Relaxed structures: β-Al0.25Ga1.75O3/β-Al1.25Ga0.75O3 on β-Al0.5Ga1.5O3(010)

Each layer is strained to the substrate's lattice, and an alloy is one ordered cell. In a superlattice, the layers' middles were held while the interfaces relaxed.

A superlattice of the two layers (Al21Ga35O84), relaxed in r2SCAN:
140
Lattice="5.761 0 0 -2.9107 11.788 0 0 0 20.8195" pbc="T T T"
Al 2.944 4.012 0.034
O 0.035 5.901 0.039
O 2.815 5.868 0.027
Al -0.08 7.767 0.008
Ga -1.465 10.714 0.024
O 4.277 0.055 1.512
Ga 1.353 1.893 1.504
O 1.597 3.877 1.518
O 4.108 3.967 1.527
Ga -0.026 4.814 1.519
Ga 2.866 6.933 1.516
O -1.29 7.826 1.459
O 1.276 7.92 1.467
Ga 1.506 9.912 1.5
O -1.42 11.757 1.531
Ga 4.315 1.094 3.023
O 0.152 1.985 3.024
O 2.757 2.105 3.024
Al 2.951 4.02 3.028
O 0.027 5.84 3.036
O 2.826 5.878 3.021
Ga -0.12 7.753 3.013
O 0.114 9.738 3.023
O 2.708 9.831 3.019
Ga -1.461 10.724 3.037
O 4.281 0.057 4.538
Ga 1.365 1.904 4.538
O 1.603 3.878 4.538
O 4.097 3.967 4.538
Ga -0.028 4.789 4.538
Ga 2.852 6.906 4.538
O -1.323 7.819 4.538
O 1.286 7.914 4.538
Ga 1.507 9.908 4.538
O -1.415 11.772 4.538
Ga 4.32 1.092 6.051
O 0.154 1.989 6.051
O 2.76 2.104 6.051
Al 2.951 4.018 6.051
O 0.023 5.827 6.051
O 2.821 5.867 6.051
Ga -0.115 7.745 6.051
O 0.113 9.742 6.051
O 2.709 9.849 6.051
Ga -1.457 10.732 6.051
O -1.41 11.778 7.549
O 4.287 0.07 7.576
Ga 1.357 1.903 7.579
O 1.601 3.874 7.566
O 4.098 3.955 7.56
Ga -0.032 4.787 7.557
Ga 2.849 6.912 7.559
O -1.324 7.824 7.566
O 1.286 7.922 7.566
Ga 1.507 9.918 7.565
Ga 4.328 1.108 9.096
O 0.187 1.963 9.126
O 2.742 2.093 9.109
Al 2.943 4.008 9.064
O 0.029 5.836 9.057
O 2.817 5.868 9.067
Ga -0.115 7.755 9.082
O 0.114 9.754 9.074
O 2.713 9.856 9.078
Ga -1.456 10.751 9.063
O 1.504 0.026 10.549
O 4.278 0.087 10.623
Al 1.379 1.892 10.59
O 1.579 3.815 10.578
O 4.103 3.964 10.55
Ga -0.021 4.793 10.562
Ga 2.864 6.932 10.564
O -1.294 7.826 10.621
O 1.277 7.925 10.61
Ga 1.502 9.937 10.582
O 0.171 1.889 12.046
O 2.775 2.046 12.037
Al 2.938 3.99 12.034
O 0.035 5.896 12.029
O 2.808 5.853 12.043
Ga -1.463 10.739 12.036
Al 4.334 1.098 12.066
Al -0.078 7.769 12.061
O 0.109 9.726 12.091
O 2.682 9.88 12.107
O 1.513 0.022 13.511
O 4.275 0.075 13.511
Al 1.362 1.871 13.518
O 1.572 3.797 13.512
O 4.116 3.952 13.503
Ga -0.018 4.814 13.507
Ga 2.87 6.963 13.506
O -1.258 7.813 13.519
O 1.276 7.966 13.516
Al 1.464 9.95 13.522
Al 4.323 1.069 14.974
O 0.158 1.871 14.974
O 2.77 2.034 14.974
Al 2.937 3.983 14.974
O 0.044 5.914 14.974
O 2.811 5.863 14.974
Al -0.07 7.785 14.974
O 0.125 9.74 14.974
O 2.638 9.891 14.974
Ga -1.483 10.71 14.974
O 1.505 0.008 16.435
O 4.271 0.066 16.435
Al 1.359 1.862 16.435
O 1.571 3.796 16.435
O 4.116 3.957 16.435
Ga -0.018 4.812 16.435
Ga 2.873 6.969 16.435
O -1.26 7.835 16.435
O 1.278 7.976 16.435
Al 1.465 9.951 16.435
Al 4.326 1.074 17.885
O 0.16 1.875 17.895
O 2.774 2.04 17.904
Al 2.939 3.998 17.906
O 0.043 5.908 17.902
O 2.814 5.87 17.902
Al -0.074 7.777 17.895
O 0.121 9.733 17.895
O 2.647 9.881 17.888
Ga -1.481 10.72 17.912
O 4.267 0.023 19.304
Al 1.376 1.887 19.34
Al 1.466 9.924 19.344
O 1.505 0.025 19.382
O 1.577 3.82 19.353
O 4.113 3.971 19.378
Ga -0.017 4.819 19.377
Ga 2.874 6.964 19.374
O -1.254 7.812 19.362
O 1.278 7.961 19.36
Ga 4.321 1.081 20.808
O 0.175 1.952 20.788
O 2.744 2.088 20.808
O 0.111 9.716 20.794
O 2.671 9.875 20.776
